Relaxed structures from a DFT study of the reaction O-AlMe(OiPr)* + H2O → O-Al(OH)(OiPr)* + CH4 (co-reactant's ligand exchange; following O-H* + AlMe2(OiPr) → O-AlMe(OiPr)* + CH4; the grafted Al is bonded to one O and one OH of the surface) on α-cristobalite SiO2(101) with 4.9 single silanols per nm²

They can include metastable forms and reference structures, such as a clean host or a free molecule. Learned potentials proposed many of the starting structures, and made any amorphous part.

A slab (AlC4H27O66Si32), relaxed in r2SCAN+rVV10 with the first 40 atoms held:
130
Lattice="12.8567 0 0 -2.0524 12.6918 0 0 0 27.5" pbc="T T F"
H 7.08 2.814 6
H 3.353 5.987 6
H -0.375 9.16 6
H 8.755 12.333 6
H 1.73 0.184 6.474
H 10.859 3.357 6.474
H 7.132 6.53 6.474
H 3.405 9.703 6.474
O 5.86 1.102 7.332
O 2.133 4.275 7.332
O 11.262 7.448 7.332
O 7.535 10.621 7.332
Si 6.589 2.542 7.355
Si 2.862 5.715 7.355
Si -0.866 8.888 7.355
Si 8.264 12.061 7.355
Si 2.254 0.294 7.843
O 9.266 0.518 7.774
Si 11.383 3.467 7.843
O 5.539 3.691 7.774
Si 7.656 6.64 7.843
O 1.812 6.864 7.774
Si 3.929 9.813 7.843
O 10.942 10.037 7.774
O 0 2.816 7.898
O 9.129 5.989 7.898
O 5.402 9.162 7.898
O 1.675 12.335 7.898
Si 5.232 0.017 8.345
O 2.383 1.84 8.29
Si 1.505 3.19 8.345
O 11.512 5.013 8.29
Si 10.634 6.363 8.345
O 7.785 8.186 8.29
Si 6.907 9.536 8.345
O 4.058 11.358 8.29
O 7.806 2.577 8.414
O 4.078 5.75 8.414
O 0.351 8.923 8.414
O 9.48 12.096 8.414
Si 1.644 8.064 8.844
Si 9.107 1.72 8.857
O 10.406 2.678 8.863
Si 5.377 4.89 8.852
O 6.676 5.853 8.865
O 2.957 9.01 8.867
Si 10.787 11.238 8.854
O -0.776 12.201 8.861
O 5.246 0.698 9.806
O 1.542 3.855 9.808
O 10.644 7.011 9.825
O 6.884 10.131 9.848
O 5.202 4.303 10.346
O 1.387 7.466 10.318
O 8.952 1.148 10.366
O 10.65 10.657 10.355
O 0.095 2.187 11.212
Si 0.879 3.603 11.25
O 1.855 11.674 11.228
Si 4.597 0.442 11.259
O 9.195 5.378 11.268
Si 10.009 6.777 11.286
Si 6.326 9.972 11.348
O 5.539 8.57 11.525
O 3.556 1.614 11.635
O -0.151 4.802 11.579
O 9.013 7.992 11.667
O 5.313 11.183 11.689
Si 1.937 7.66 11.823
Si 9.461 1.386 11.89
Si 5.678 4.49 11.881
O 3.404 6.978 11.923
Si -1.662 10.895 11.87
O 7.158 3.894 12.123
O -0.195 10.29 12.124
O 10.925 0.771 12.156
O 9.565 2.956 12.244
O 2.135 9.209 12.196
O -1.586 12.467 12.213
O 5.809 0.527 12.338
O 5.791 6.059 12.27
Si 12.484 1.141 12.366
O 2.036 3.632 12.371
Si 8.693 4.308 12.383
O 11.184 6.782 12.397
Si 4.889 7.383 12.393
O 7.569 10.072 12.374
Si 1.37 10.632 12.393
Si -0.357 5.907 12.744
Si 5.055 12.376 12.745
Si 3.329 2.745 12.789
O 4.628 3.724 12.835
O 0.927 6.893 12.832
Si 8.859 9.172 12.763
O 10.155 10.122 12.841
O 8.408 0.626 12.87
O -0.11 1.818 13.824
O 1.741 11.253 13.802
O 8.886 4.963 13.862
O 4.863 7.896 13.956
H 0.807 1.781 14.143
O 2.953 2.113 14.213
H 9.789 4.94 14.209
O -0.693 5.175 14.159
O 8.532 8.577 14.244
O 4.659 11.72 14.214
H -0.321 4.297 14.302
H 8.7 7.647 14.419
H 4.395 7.328 14.575
H 5.336 11.034 14.635
H 3.623 1.523 14.7
H 5.691 9.153 14.831
H 6.971 1.967 14.926
H 7.05 9.832 15.018
Al 2.91 11.67 15.016
H 5.674 3.144 15.166
O 6.109 9.955 15.207
O 4.687 0.657 15.409
C 6.316 2.421 15.673
H 3.244 9.373 16.088
C 5.471 1.369 16.372
H 6.941 2.956 16.391
C 3.119 10.392 16.469
H 6.142 0.654 16.874
H 3.863 2.681 16.933
H 2.225 10.376 17.099
H 3.972 10.591 17.122
C 4.546 1.976 17.412
H 3.953 1.199 17.897
H 5.115 2.509 18.176

A slab (AlC3H23O66Si32), relaxed in r2SCAN+rVV10 with the first 40 atoms held:
125
Lattice="12.8567 0 0 -2.0524 12.6918 0 0 0 27.5" pbc="T T F"
H 7.08 2.814 6
H 3.353 5.987 6
H -0.375 9.16 6
H 8.755 12.333 6
H 1.73 0.184 6.474
H 10.859 3.357 6.474
H 7.132 6.53 6.474
H 3.405 9.703 6.474
O 5.86 1.102 7.332
O 2.133 4.275 7.332
O 11.262 7.448 7.332
O 7.535 10.621 7.332
Si 6.589 2.542 7.355
Si 2.862 5.715 7.355
Si -0.866 8.888 7.355
Si 8.264 12.061 7.355
Si 2.254 0.294 7.843
O 9.266 0.518 7.774
Si 11.383 3.467 7.843
O 5.539 3.691 7.774
Si 7.656 6.64 7.843
O 1.812 6.864 7.774
Si 3.929 9.813 7.843
O 10.942 10.037 7.774
O 0 2.816 7.898
O 9.129 5.989 7.898
O 5.402 9.162 7.898
O 1.675 12.335 7.898
Si 5.232 0.017 8.345
O 2.383 1.84 8.29
Si 1.505 3.19 8.345
O 11.512 5.013 8.29
Si 10.634 6.363 8.345
O 7.785 8.186 8.29
Si 6.907 9.536 8.345
O 4.058 11.358 8.29
O 7.806 2.577 8.414
O 4.078 5.75 8.414
O 0.351 8.923 8.414
O 9.48 12.096 8.414
Si 9.107 1.72 8.853
O 10.407 2.676 8.865
Si 5.377 4.893 8.855
O 6.68 5.849 8.863
Si 1.65 8.063 8.851
O 2.952 9.02 8.863
Si 10.782 11.237 8.856
O -0.776 12.197 8.862
O 5.22 0.675 9.817
O 1.519 3.842 9.817
O 10.647 7.002 9.825
O 6.923 10.185 9.823
O 1.455 7.464 10.337
O 8.932 1.147 10.361
O 5.194 4.33 10.358
O 10.611 10.655 10.353
O 0.053 2.203 11.247
O 5.455 8.529 11.234
Si 4.525 0.466 11.256
Si 0.841 3.62 11.258
O 9.173 5.367 11.259
Si 9.97 6.778 11.267
Si 6.254 9.933 11.262
O 1.7 11.74 11.262
O 3.548 1.692 11.61
O -0.181 4.834 11.57
O 8.961 7.998 11.589
O 5.228 11.142 11.605
Si 9.409 1.376 11.894
Si 5.647 4.553 11.898
Si 1.922 7.713 11.868
Si 11.083 10.883 11.891
O 3.392 7.097 12.131
O 10.873 0.781 12.184
O 7.117 3.94 12.168
O 2.053 9.283 12.185
O -0.313 10.275 12.179
O -1.669 12.456 12.228
O 5.739 0.492 12.345
O 9.487 2.939 12.269
O 5.778 6.122 12.266
Si 12.433 1.149 12.391
O 1.991 3.664 12.387
Si 8.663 4.322 12.396
O 11.124 6.801 12.4
Si 4.932 7.49 12.374
O 7.405 9.971 12.396
Si 1.243 10.669 12.412
Si -0.401 5.942 12.734
Si 8.74 9.116 12.744
Si 4.998 12.327 12.662
O 8.346 0.566 12.832
Si 3.304 2.798 12.787
O 4.589 3.789 12.848
O 0.865 6.945 12.826
O 10.003 10.118 12.83
O 5.144 8.197 13.829
O 1.603 11.274 13.837
O -0.153 1.808 13.853
O 8.905 4.991 13.863
O -0.742 5.208 14.148
O 4.562 11.606 14.121
H 0.766 1.778 14.163
O 2.939 2.119 14.194
H 9.816 4.954 14.186
H 6.034 8.13 14.2
O 8.393 8.395 14.162
H -0.311 4.366 14.332
H 8.793 7.537 14.339
H 4.985 10.771 14.379
H 6.256 2.582 14.59
H 3.597 1.506 14.651
Al 2.82 11.672 14.988
H 7.338 1.378 15.318
O 4.679 0.642 15.404
C 6.58 2.136 15.532
H 7.048 2.917 16.134
O 3.23 10.515 16.17
C 5.402 1.524 16.272
H 2.775 9.683 16.28
H 4.7 2.325 16.536
H 6.533 0.004 17.31
C 5.83 0.808 17.538
H 4.972 0.368 18.047
H 6.32 1.506 18.219

A slab (AlC3H23O66Si32), relaxed in r2SCAN+rVV10 with the first 40 atoms held:
125
Lattice="12.8567 0 0 -2.0524 12.6918 0 0 0 27.5" pbc="T T F"
H 7.08 2.814 6
H 3.353 5.987 6
H -0.375 9.16 6
H 8.755 12.333 6
H 1.73 0.184 6.474
H 10.859 3.357 6.474
H 7.132 6.53 6.474
H 3.405 9.703 6.474
O 5.86 1.102 7.332
O 2.133 4.275 7.332
O 11.262 7.448 7.332
O 7.535 10.621 7.332
Si 6.589 2.542 7.355
Si 2.862 5.715 7.355
Si -0.866 8.888 7.355
Si 8.264 12.061 7.355
Si 2.254 0.294 7.843
O 9.266 0.518 7.774
Si 11.383 3.467 7.843
O 5.539 3.691 7.774
Si 7.656 6.64 7.843
O 1.812 6.864 7.774
Si 3.929 9.813 7.843
O 10.942 10.037 7.774
O 0 2.816 7.898
O 9.129 5.989 7.898
O 5.402 9.162 7.898
O 1.675 12.335 7.898
Si 5.232 0.017 8.345
O 2.383 1.84 8.29
Si 1.505 3.19 8.345
O 11.512 5.013 8.29
Si 10.634 6.363 8.345
O 7.785 8.186 8.29
Si 6.907 9.536 8.345
O 4.058 11.358 8.29
O 7.806 2.577 8.414
O 4.078 5.75 8.414
O 0.351 8.923 8.414
O 9.48 12.096 8.414
Si 1.644 8.062 8.845
Si 9.107 1.72 8.855
O 10.408 2.674 8.865
Si 5.377 4.896 8.86
O 6.682 5.847 8.863
O 2.953 9.013 8.866
Si 10.783 11.237 8.853
O -0.776 12.197 8.862
O 5.235 0.671 9.819
O 1.537 3.831 9.822
O 10.643 6.999 9.826
O 6.952 10.153 9.835
O 1.396 7.452 10.317
O 10.612 10.657 10.348
O 8.927 1.151 10.364
O 5.185 4.377 10.38
O 0.067 2.171 11.224
O 1.746 11.681 11.224
Si 4.552 0.416 11.257
Si 0.863 3.582 11.261
O 9.207 5.332 11.26
Si 9.987 6.755 11.276
O 5.51 8.473 11.255
Si 6.31 9.878 11.283
O 3.564 1.624 11.637
O -0.159 4.789 11.587
O 8.971 7.96 11.625
O 5.271 11.086 11.599
Si 1.901 7.665 11.835
Si 9.412 1.359 11.897
Si 5.636 4.559 11.928
Si -1.755 10.876 11.88
O 3.37 7.013 12.007
O -0.292 10.254 12.136
O 10.882 0.766 12.162
O 7.114 3.954 12.155
O 2.067 9.226 12.18
O -1.642 12.447 12.232
O 5.764 0.425 12.348
O 9.469 2.915 12.306
Si 12.441 1.129 12.375
O 2.006 3.592 12.4
Si 8.661 4.312 12.402
O 5.729 6.111 12.396
O 11.155 6.769 12.392
Si 4.871 7.479 12.364
O 7.442 9.908 12.43
Si 1.265 10.623 12.377
Si -0.388 5.899 12.746
Si 5.031 12.267 12.653
O 8.365 0.523 12.832
Si 3.325 2.739 12.802
O 0.883 6.899 12.833
Si 8.801 9.082 12.791
O 10.03 10.126 12.824
O 4.599 3.742 12.855
O 4.959 8.343 13.749
O -0.162 1.807 13.835
O 1.624 11.241 13.796
O 8.862 5 13.865
O 4.61 11.508 14.101
H 0.746 1.752 14.169
O 2.984 2.07 14.224
H 9.771 5.049 14.191
O -0.726 5.167 14.16
O 8.687 8.398 14.248
H -0.369 4.282 14.297
H 8.437 7.47 14.292
H 5.027 10.646 14.279
H 4.39 8.139 14.497
H 3.633 1.463 14.682
Al 2.874 11.55 14.935
H 5.955 2.803 15.02
H 7.189 1.534 15.053
O 4.722 0.49 15.457
C 6.499 2.112 15.669
O 3.315 10.269 15.987
C 5.523 1.208 16.404
H 7.091 2.698 16.375
H 2.725 9.888 16.635
H 4.04 2.727 16.747
H 6.089 0.48 17.004
C 4.605 1.992 17.324
H 3.897 1.327 17.819
H 5.18 2.518 18.086

A slab (AlC3H23O66Si32), relaxed in r2SCAN+rVV10 with the first 40 atoms held:
125
Lattice="12.8567 0 0 -2.0524 12.6918 0 0 0 27.5" pbc="T T F"
H 7.08 2.814 6
H 3.353 5.987 6
H -0.375 9.16 6
H 8.755 12.333 6
H 1.73 0.184 6.474
H 10.859 3.357 6.474
H 7.132 6.53 6.474
H 3.405 9.703 6.474
O 5.86 1.102 7.332
O 2.133 4.275 7.332
O 11.262 7.448 7.332
O 7.535 10.621 7.332
Si 6.589 2.542 7.355
Si 2.862 5.715 7.355
Si -0.866 8.888 7.355
Si 8.264 12.061 7.355
Si 2.254 0.294 7.843
O 9.266 0.518 7.774
Si 11.383 3.467 7.843
O 5.539 3.691 7.774
Si 7.656 6.64 7.843
O 1.812 6.864 7.774
Si 3.929 9.813 7.843
O 10.942 10.037 7.774
O 0 2.816 7.898
O 9.129 5.989 7.898
O 5.402 9.162 7.898
O 1.675 12.335 7.898
Si 5.232 0.017 8.345
O 2.383 1.84 8.29
Si 1.505 3.19 8.345
O 11.512 5.013 8.29
Si 10.634 6.363 8.345
O 7.785 8.186 8.29
Si 6.907 9.536 8.345
O 4.058 11.358 8.29
O 7.806 2.577 8.414
O 4.078 5.75 8.414
O 0.351 8.923 8.414
O 9.48 12.096 8.414
Si 9.106 1.719 8.855
O 10.407 2.675 8.865
Si 5.378 4.894 8.856
O 6.68 5.849 8.863
Si 1.65 8.064 8.851
O 2.953 9.02 8.863
Si 10.782 11.237 8.856
O -0.777 12.197 8.862
O 5.221 0.674 9.817
O 1.516 3.836 9.82
O 10.644 7.002 9.826
O 6.935 10.186 9.821
O 1.453 7.474 10.34
O 8.926 1.149 10.363
O 5.196 4.34 10.363
O 10.611 10.653 10.353
O 0.028 2.211 11.25
O 5.45 8.533 11.219
Si 4.517 0.47 11.252
Si 0.83 3.62 11.259
O 9.169 5.366 11.26
Si 9.965 6.779 11.266
Si 6.253 9.935 11.252
O 1.683 11.749 11.259
O 3.548 1.705 11.596
O -0.18 4.844 11.567
O 8.954 7.999 11.587
O 5.228 11.15 11.574
Si 9.391 1.375 11.901
Si 5.639 4.565 11.907
Si 1.914 7.728 11.872
Si 11.073 10.887 11.893
O 3.385 7.115 12.137
O 10.855 0.781 12.195
O 7.107 3.954 12.185
O 2.042 9.298 12.195
O -0.323 10.285 12.193
O -1.684 12.462 12.223
O 5.727 0.486 12.344
O 9.469 2.938 12.276
O 5.766 6.135 12.279
Si 12.415 1.152 12.393
O 1.975 3.652 12.395
Si 8.656 4.328 12.402
O 11.118 6.805 12.401
Si 4.926 7.507 12.371
O 7.395 9.97 12.396
Si 1.232 10.685 12.418
Si -0.404 5.949 12.733
Si 8.73 9.116 12.743
Si 4.985 12.315 12.651
O 8.324 0.565 12.838
Si 3.299 2.798 12.783
O 4.573 3.803 12.847
O 0.858 6.956 12.828
O 9.991 10.121 12.828
O 5.144 8.241 13.815
O 1.595 11.302 13.838
O -0.166 1.807 13.856
O 8.908 5 13.866
O -0.745 5.212 14.146
O 4.54 11.542 14.08
H 0.753 1.767 14.166
O 2.947 2.098 14.184
H 9.82 4.964 14.185
H 6.029 8.157 14.196
O 8.384 8.393 14.16
H -0.312 4.371 14.329
H 8.777 7.531 14.332
H 4.928 10.674 14.28
H 3.64 1.55 14.663
Al 2.827 11.694 14.978
H 5.901 3.103 15.282
O 4.783 0.682 15.384
H 7.453 1.111 15.684
C 5.393 2.853 16.218
H 4.363 3.203 16.152
O 3.192 10.572 16.208
H 2.671 9.796 16.401
C 5.455 1.357 16.461
C 6.891 0.879 16.592
H 4.886 12.496 16.779
H 5.887 3.388 17.031
H 4.919 1.119 17.388
H 7.379 1.383 17.428

A slab (AlC3H23O66Si32), relaxed in r2SCAN+rVV10 with the first 40 atoms held:
125
Lattice="12.8567 0 0 -2.0524 12.6918 0 0 0 27.5" pbc="T T F"
H 7.08 2.814 6
H 3.353 5.987 6
H -0.375 9.16 6
H 8.755 12.333 6
H 1.73 0.184 6.474
H 10.859 3.357 6.474
H 7.132 6.53 6.474
H 3.405 9.703 6.474
O 5.86 1.102 7.332
O 2.133 4.275 7.332
O 11.262 7.448 7.332
O 7.535 10.621 7.332
Si 6.589 2.542 7.355
Si 2.862 5.715 7.355
Si -0.866 8.888 7.355
Si 8.264 12.061 7.355
Si 2.254 0.294 7.843
O 9.266 0.518 7.774
Si 11.383 3.467 7.843
O 5.539 3.691 7.774
Si 7.656 6.64 7.843
O 1.812 6.864 7.774
Si 3.929 9.813 7.843
O 10.942 10.037 7.774
O 0 2.816 7.898
O 9.129 5.989 7.898
O 5.402 9.162 7.898
O 1.675 12.335 7.898
Si 5.232 0.017 8.345
O 2.383 1.84 8.29
Si 1.505 3.19 8.345
O 11.512 5.013 8.29
Si 10.634 6.363 8.345
O 7.785 8.186 8.29
Si 6.907 9.536 8.345
O 4.058 11.358 8.29
O 7.806 2.577 8.414
O 4.078 5.75 8.414
O 0.351 8.923 8.414
O 9.48 12.096 8.414
Si 1.644 8.062 8.846
Si 9.107 1.72 8.854
O 10.408 2.674 8.865
Si 5.377 4.896 8.859
O 6.682 5.847 8.863
O 2.953 9.013 8.866
Si 10.783 11.238 8.853
O -0.776 12.197 8.862
O 5.234 0.672 9.819
O 1.537 3.832 9.822
O 10.646 6.999 9.826
O 6.951 10.153 9.836
O 1.396 7.452 10.317
O 10.611 10.658 10.349
O 8.927 1.152 10.363
O 5.187 4.373 10.378
O 0.067 2.169 11.222
O 1.747 11.68 11.224
Si 4.551 0.416 11.257
Si 0.861 3.582 11.26
O 9.202 5.335 11.254
Si 9.986 6.756 11.273
O 5.507 8.477 11.257
Si 6.311 9.88 11.285
O 3.563 1.622 11.643
O -0.162 4.787 11.586
O 8.973 7.963 11.618
O 5.276 11.091 11.604
Si 1.901 7.663 11.836
Si 9.412 1.363 11.897
Si 5.637 4.559 11.926
Si -1.756 10.875 11.881
O 3.371 7.011 12.008
O -0.292 10.255 12.135
O 10.881 0.768 12.163
O 7.114 3.952 12.156
O 2.065 9.224 12.181
O -1.644 12.447 12.236
O 5.764 0.426 12.347
O 9.473 2.92 12.302
Si 12.441 1.13 12.375
O 2.003 3.592 12.401
Si 8.662 4.315 12.398
O 5.732 6.111 12.388
O 11.151 6.766 12.393
Si 4.872 7.478 12.363
O 7.444 9.908 12.432
Si 1.266 10.622 12.377
Si -0.39 5.897 12.745
Si 5.032 12.272 12.656
O 8.363 0.534 12.835
Si 3.324 2.741 12.804
O 0.881 6.896 12.832
Si 8.801 9.078 12.79
O 10.03 10.124 12.825
O 4.596 3.746 12.852
O -0.164 1.813 13.833
O 4.961 8.336 13.75
O 1.623 11.24 13.797
O 8.87 5.003 13.86
O 4.611 11.521 14.107
H 0.744 1.758 14.169
O 2.984 2.079 14.229
H 9.779 5.035 14.188
O -0.728 5.164 14.159
O 8.681 8.384 14.242
H -0.375 4.277 14.291
H 8.508 7.438 14.277
H 5.037 10.667 14.3
H 4.417 8.111 14.509
H 3.635 1.474 14.688
H 7.019 1.783 14.887
Al 2.871 11.557 14.934
H 5.73 2.964 15.152
O 4.727 0.502 15.446
C 6.385 2.243 15.647
O 3.314 10.286 15.998
H 7.03 2.785 16.341
C 5.559 1.201 16.382
H 2.717 9.892 16.631
H 6.235 0.477 16.858
H 3.985 2.535 16.989
C 4.675 1.823 17.447
H 4.091 1.056 17.958
H 5.277 2.352 18.188

A slab (AlC3H23O66Si32), relaxed in r2SCAN+rVV10 with the first 40 atoms held:
125
Lattice="12.8567 0 0 -2.0524 12.6918 0 0 0 27.5" pbc="T T F"
H 7.08 2.814 6
H 3.353 5.987 6
H -0.375 9.16 6
H 8.755 12.333 6
H 1.73 0.184 6.474
H 10.859 3.357 6.474
H 7.132 6.53 6.474
H 3.405 9.703 6.474
O 5.86 1.102 7.332
O 2.133 4.275 7.332
O 11.262 7.448 7.332
O 7.535 10.621 7.332
Si 6.589 2.542 7.355
Si 2.862 5.715 7.355
Si -0.866 8.888 7.355
Si 8.264 12.061 7.355
Si 2.254 0.294 7.843
O 9.266 0.518 7.774
Si 11.383 3.467 7.843
O 5.539 3.691 7.774
Si 7.656 6.64 7.843
O 1.812 6.864 7.774
Si 3.929 9.813 7.843
O 10.942 10.037 7.774
O 0 2.816 7.898
O 9.129 5.989 7.898
O 5.402 9.162 7.898
O 1.675 12.335 7.898
Si 5.232 0.017 8.345
O 2.383 1.84 8.29
Si 1.505 3.19 8.345
O 11.512 5.013 8.29
Si 10.634 6.363 8.345
O 7.785 8.186 8.29
Si 6.907 9.536 8.345
O 4.058 11.358 8.29
O 7.806 2.577 8.414
O 4.078 5.75 8.414
O 0.351 8.923 8.414
O 9.48 12.096 8.414
Si 9.107 1.72 8.853
O 10.407 2.676 8.865
Si 5.378 4.893 8.854
O 6.68 5.849 8.863
Si 1.65 8.063 8.851
O 2.952 9.021 8.863
Si 10.782 11.237 8.856
O -0.776 12.197 8.862
O 5.217 0.675 9.818
O 1.52 3.842 9.817
O 10.647 7.002 9.826
O 6.924 10.186 9.823
O 1.459 7.459 10.335
O 8.931 1.148 10.36
O 5.198 4.325 10.355
O 10.611 10.656 10.354
O 0.051 2.204 11.246
O 5.452 8.536 11.236
Si 4.523 0.469 11.258
Si 0.839 3.621 11.257
O 9.17 5.371 11.261
Si 9.971 6.781 11.268
Si 6.256 9.937 11.263
O 1.697 11.745 11.267
O 3.549 1.697 11.618
O -0.182 4.836 11.568
O 8.964 8.003 11.59
O 5.235 11.15 11.607
Si 9.411 1.381 11.892
Si 5.652 4.554 11.895
Si 1.926 7.71 11.865
Si 11.083 10.885 11.892
O 3.396 7.096 12.132
O 10.872 0.779 12.181
O 7.118 3.936 12.168
O 2.054 9.282 12.174
O -0.313 10.274 12.179
O -1.667 12.458 12.23
O 5.738 0.492 12.346
O 9.494 2.944 12.264
O 5.787 6.125 12.251
Si 12.432 1.149 12.389
O 1.987 3.664 12.389
Si 8.663 4.324 12.396
O 11.125 6.802 12.401
Si 4.936 7.49 12.373
O 7.407 9.974 12.397
Si 1.243 10.665 12.41
Si -0.399 5.943 12.733
Si 8.741 9.119 12.745
Si 5.001 12.334 12.663
O 8.345 0.58 12.836
Si 3.305 2.808 12.791
O 4.585 3.805 12.843
O 0.867 6.945 12.824
O 10.004 10.122 12.832
O 5.153 8.184 13.832
O 1.604 11.258 13.84
O -0.159 1.811 13.852
O 8.903 4.987 13.865
O -0.736 5.207 14.147
O 4.568 11.621 14.125
H 0.758 1.779 14.168
O 2.949 2.141 14.206
H 9.813 4.949 14.19
H 6.045 8.122 14.198
O 8.392 8.4 14.163
H -0.309 4.363 14.325
H 8.805 7.551 14.352
H 5.015 10.811 14.416
H 3.622 1.561 14.682
H 6.967 1.98 14.897
Al 2.823 11.677 14.977
H 5.669 3.144 15.196
O 4.702 0.652 15.391
C 6.326 2.411 15.67
O 3.281 10.577 16.194
C 5.505 1.339 16.364
H 6.964 2.933 16.386
H 2.781 9.81 16.461
H 6.183 0.61 16.83
H 3.896 2.624 16.983
C 4.594 1.912 17.432
H 4.019 1.118 17.91
H 5.172 2.432 18.197
